Relaxed surfaces of Nb2N (P-31m)

Miller indices refer to the conventional cell with roughly a = 5.3 Å, c = 4.9 Å. A slab's termination, or an adsorbate's site, needn't be the most stable one. Unless it was free, the lattice is the bulk crystal's, which may come from another functional.

A (11-21) slab (30 N and 60 Nb atoms), relaxed in PBEsol:
90
Lattice="7.2235 0 0 -2.9273 14.1474 0 0 0 26.401" pbc="T T F"
N 7.213 0.014 7.618
N 0.199 3.776 8.414
N 2.122 6.116 8.396
N -1.239 10.816 8.375
Nb -1.503 12.97 8.403
N 0.658 13.169 8.393
Nb 5.333 3.647 8.544
Nb 1.866 8.185 8.54
Nb 3.291 1.098 8.585
Nb -0.01 5.917 8.579
Nb 3.901 10.659 8.57
Nb 0.402 1.645 8.696
Nb 2.788 13.403 8.693
Nb 2.261 4.044 8.819
Nb 4.217 6.322 8.802
Nb -1.019 8.718 8.803
Nb 0.813 11.1 8.802
N 3.792 2.807 9.692
N 2.331 9.859 9.706
Nb 5.314 1.551 10.644
Nb 0.043 3.905 10.702
Nb 1.95 6.246 10.706
Nb 3.854 8.634 10.695
Nb -1.399 10.968 10.678
Nb 0.492 13.292 10.676
N 0.223 1.757 10.825
N 2.628 13.568 10.821
N 4.093 6.504 10.875
N -1.237 8.819 10.873
Nb -2.475 13.778 11.034
Nb 2.338 2.032 11.061
Nb 4.273 4.368 11.083
Nb -1.01 6.705 11.128
Nb 0.892 9.075 11.082
Nb 2.79 11.44 11.064
N -0.998 12.575 12.034
N 0.468 5.502 12.075
Nb 0.006 1.961 12.978
Nb 1.95 4.298 13.03
Nb 3.85 6.668 13.024
Nb -1.454 9.025 13.021
Nb 0.479 11.37 13.012
Nb 2.378 13.745 12.977
N 2.137 2.165 13.196
N 4.079 4.537 13.205
N 0.683 9.237 13.203
N 2.606 11.613 13.198
Nb 2.366 0.035 13.377
Nb 4.267 2.404 13.371
Nb 6.21 4.741 13.423
Nb 0.911 7.105 13.424
Nb 2.81 9.48 13.389
Nb 4.743 11.825 13.38
N 5.748 1.2 14.326
N 4.287 8.274 14.367
Nb 1.944 2.334 15.318
Nb 3.878 4.67 15.34
Nb 0.499 9.409 15.337
Nb 2.397 11.775 15.319
Nb -2.924 14.145 15.273
Nb -1.459 7.071 15.367
N 2.123 0.198 15.526
N 4.526 12.031 15.528
N 5.994 4.945 15.576
N 0.661 7.281 15.58
Nb 4.267 0.456 15.695
Nb 6.173 2.797 15.699
Nb 2.797 7.558 15.725
Nb 4.688 9.881 15.723
Nb -0.565 12.216 15.706
Nb 0.902 5.152 15.757
N 2.424 3.895 16.709
N 0.958 10.991 16.695
Nb 1.999 0.38 17.599
Nb 3.955 2.658 17.582
Nb 2.476 9.749 17.599
Nb 4.308 12.132 17.598
Nb 5.814 5.057 17.705
Nb 0.501 7.447 17.708
Nb 6.226 0.785 17.822
Nb 2.925 5.604 17.816
Nb -0.612 10.19 17.831
Nb 0.883 3.055 17.857
Nb 1.423 12.665 17.861
N 4.094 0.586 18.005
N 6.018 2.926 17.987
N 2.631 7.68 18.008
Nb 4.792 7.879 17.998
N 4.528 10.033 18.026
N -0.997 6.688 18.783

A (11-21) slab (15 N and 30 Nb atoms), relaxed in PBEsol with the first 18 atoms held:
45
Lattice="7.2235 0 0 1.4636 7.0737 0 0 0 25.4305" pbc="T T F"
N 0 0 11.068
Nb 1.483 1.207 12.039
Nb 6.786 3.564 12.038
Nb 4.865 5.923 12.038
N 3.612 0.98 12.23
N 1.692 3.338 12.23
Nb 5.741 0.754 12.422
Nb 3.821 3.111 12.421
Nb 1.902 5.469 12.422
N 5.304 4.319 13.392
Nb 3.403 0.809 14.363
Nb 1.482 3.168 14.363
Nb 6.786 5.526 14.364
N 5.532 0.583 14.554
N 1.692 5.299 14.554
Nb 0.437 0.356 14.745
Nb 5.742 2.714 14.746
Nb 3.821 5.073 14.746
N 6.958 1.739 7.409
N 3.112 6.461 7.409
Nb 4.874 1.901 7.555
Nb 2.849 4.388 7.555
Nb 8.2 6.677 7.584
Nb 1.797 1.464 7.835
Nb 7.19 3.835 7.81
Nb 5.212 6.263 7.81
N 3.324 2.707 8.713
Nb 6.8 1.606 9.717
Nb 4.844 3.945 9.71
Nb 2.95 6.334 9.717
N 6.98 3.754 9.882
N 5.091 6.075 9.882
Nb 3.803 1.14 10.099
Nb 1.887 3.493 10.099
Nb 7.208 5.869 10.124
N 1.96 1.596 15.721
Nb 3.492 2.844 16.599
Nb 5.35 0.438 16.704
Nb 1.513 5.15 16.704
Nb 7.632 2.426 16.848
Nb 3.922 6.982 16.848
N 5.541 2.564 17.019
Nb 5.795 4.719 17.008
N 3.634 4.906 17.019
N 7.238 5.893 17.789

A (10-11) slab (12 N and 24 Nb atoms), relaxed in PBEsol with the first 15 atoms held:
36
Lattice="5.2667 0 0 2.6333 6.7264 0 0 0 27.6241" pbc="T T F"
Nb 7.022 6.6 11.295
Nb 3.51 2.729 11.86
N 2.633 0.786 12.136
Nb 4.389 5.57 12.412
N 5.267 3.634 12.695
Nb 0.878 1.698 12.978
N 2.633 6.481 13.254
Nb 7.023 4.538 13.529
Nb 3.512 0.668 14.095
Nb 4.389 3.507 14.647
Nb 3.51 6.363 15.213
N 2.633 4.42 15.488
Nb 1.755 2.477 15.764
N 2.633 0.541 16.047
Nb 6.145 5.331 16.331
Nb 1.32 0.358 7.652
Nb 1.644 2.939 8.081
Nb 6.115 5.726 8.624
N 5.201 3.85 8.711
Nb 4.379 1.924 9.074
N 5.244 0.004 9.261
Nb 3.515 4.801 9.559
N 2.631 2.865 9.903
Nb 1.725 0.922 10.224
Nb 6.144 3.743 10.767
N 5.299 3.389 16.613
Nb 4.389 1.45 16.858
Nb 3.526 4.238 17.408
Nb 1.776 0.512 18.03
Nb 6.157 3.271 18.575
N 5.283 1.341 18.882
Nb 7.132 6.088 19
N 2.659 4.092 19.431
Nb 3.524 2.124 19.543
Nb 4.453 5.135 19.852
N 2.852 0.194 19.957

A (10-10) slab (18 N and 36 Nb atoms), relaxed in PBEsol:
54
Lattice="5.2667 0 0 0 9.8877 0 0 0 28.4633" pbc="T T F"
N 0 0 7.472
Nb 1.653 1.094 7.589
Nb 3.614 8.794 7.589
N 2.628 2.486 8.802
N 2.639 7.401 8.802
Nb 4.318 1.262 8.927
Nb 0.948 8.625 8.927
Nb 0.944 3.696 9.056
Nb 4.323 6.192 9.056
Nb 1.724 1.231 10.446
N 5.25 2.497 10.439
Nb 3.485 3.719 10.372
Nb 1.782 6.169 10.372
N 0.017 7.39 10.439
Nb 3.543 8.657 10.446
Nb 4.378 1.244 11.929
N 2.633 4.944 11.938
Nb 0.889 8.644 11.929
N 2.633 0 11.954
Nb 0.862 3.733 11.964
Nb 4.404 6.154 11.964
Nb 1.753 1.228 13.481
N 0.001 2.473 13.47
Nb 3.501 3.709 13.468
Nb 1.766 6.179 13.468
N 5.265 7.415 13.47
Nb 3.514 8.66 13.481
Nb 4.399 1.235 14.995
N 2.632 2.471 14.993
Nb 0.881 3.716 14.982
Nb 4.386 6.172 14.982
N 2.635 7.417 14.993
Nb 0.868 8.652 14.995
N 0 0 16.525
Nb 1.771 1.21 16.5
Nb 3.523 3.7 16.534
N 0 4.944 16.509
Nb 1.744 6.188 16.534
Nb 3.496 8.677 16.5
N 2.65 2.446 18.024
Nb 0.91 3.713 18.017
Nb 4.357 6.174 18.017
N 2.617 7.441 18.024
Nb 4.415 1.225 18.092
Nb 0.851 8.663 18.092
Nb 1.689 1.248 19.407
Nb 3.577 8.64 19.407
Nb 3.582 3.681 19.536
Nb 1.685 6.206 19.536
N 0.005 2.457 19.662
N 5.261 7.43 19.662
Nb 0.981 3.85 20.874
Nb 4.286 6.038 20.874
N 2.633 4.944 20.991

A (20-21) slab (15 N and 30 Nb atoms), relaxed in PBEsol:
45
Lattice="5.2667 0 0 2.6333 10.889 0 0 0 24.7945" pbc="T T F"
Nb 6.969 8.259 7.646
N 5.239 9.187 7.929
Nb 6.214 5.311 7.986
Nb 1.644 2.399 8.245
N 2.66 6.465 8.201
N 5.213 3.533 8.474
Nb 3.674 10.369 8.497
Nb 4.401 7.473 8.799
Nb 3.539 4.671 9.075
Nb 4.435 1.827 9.495
Nb 6.149 9.772 9.8
N 2.642 2.892 9.976
Nb 1.743 6.909 10.185
N 5.258 0.002 10.263
Nb 6.174 4.022 10.508
N 5.24 8.008 10.696
Nb 1.754 1.115 10.831
Nb 3.483 9.139 11.18
Nb 4.368 6.241 11.552
Nb 3.532 3.37 11.853
N 2.625 7.383 12.083
Nb 4.409 0.48 12.206
N 5.267 4.489 12.397
Nb 6.124 8.498 12.588
N 2.642 1.596 12.712
Nb 1.735 5.608 12.942
Nb 0.899 2.737 13.242
Nb 4.417 10.728 13.615
Nb 3.513 7.864 13.964
N 5.294 0.97 14.098
Nb 4.359 4.956 14.286
N 5.275 8.976 14.531
Nb 3.524 2.069 14.609
N 2.624 6.086 14.819
Nb 7.018 10.096 14.995
Nb 6.098 7.151 15.299
Nb 1.728 4.308 15.72
Nb 0.866 1.505 15.996
N 5.321 5.446 16.32
Nb 4.226 9.498 16.297
Nb 3.623 6.58 16.55
N 2.607 2.514 16.594
Nb 4.319 3.667 16.809
N 2.661 10.68 16.865
Nb 3.564 0.72 17.148

A (21-31) slab (21 N and 42 Nb atoms), relaxed in PBEsol with the first 24 atoms held:
63
Lattice="7.2235 0 0 2.3763 10.0999 0 0 0 25.8995" pbc="T T F"
Nb 4.277 6.461 10.913
N 0 0 11.05
Nb 5.323 3.639 11.187
N 7.452 3.903 11.321
Nb 2.357 4.167 11.455
Nb 3.402 1.343 11.73
Nb 7.662 1.873 11.998
Nb 3.859 9.149 12.273
N 5.988 9.413 12.407
Nb 8.117 9.678 12.541
N 3.84 3.216 12.678
Nb 1.939 6.855 12.815
N 4.068 7.119 12.949
Nb 6.197 7.383 13.083
Nb 7.242 4.559 13.358
Nb 4.278 5.089 13.626
Nb 5.323 2.265 13.901
N 7.452 2.529 14.034
Nb 2.357 2.794 14.169
N 7.68 6.432 14.306
Nb 5.779 10.071 14.443
N 5.532 0.235 14.577
Nb 0.437 0.5 14.71
Nb 3.858 7.775 14.985
N 4.04 9.78 7.509
Nb 9.239 9.581 7.612
Nb 6.05 9.956 7.765
N 2.112 7.542 7.935
N 1.92 3.697 8.043
Nb 7.21 7.458 8.072
Nb 4.188 7.821 8.28
Nb 5.245 4.99 8.689
Nb 2.309 5.542 8.713
Nb 3.387 2.755 9.012
N 5.529 2.973 9.04
Nb 7.635 3.246 9.279
N 5.733 6.897 9.423
Nb 1.489 0.45 9.564
N 3.633 0.705 9.667
Nb 5.76 0.988 9.774
Nb 1.975 8.223 10.121
Nb 6.185 8.77 10.385
Nb 7.241 5.927 10.633
N 2.147 6.174 10.755
Nb 8.082 8.298 15.242
Nb 1.952 5.453 15.442
N 4.061 5.74 15.666
Nb 6.199 5.979 15.775
N 4.328 9.619 15.977
Nb 7.27 3.143 16.088
N 2.147 3.46 16.233
Nb 4.264 3.685 16.36
Nb 5.347 0.887 16.655
Nb 2.436 1.418 16.734
Nb 5.869 8.596 17.086
Nb 2.78 9.035 17.278
N 7.93 8.975 17.425
N 5.746 2.752 17.484
Nb 3.929 6.402 17.627
Nb 8.114 6.789 17.76
N 6.004 6.626 17.965
Nb 1.862 4.316 18.11
Nb 6.216 4.55 18.307
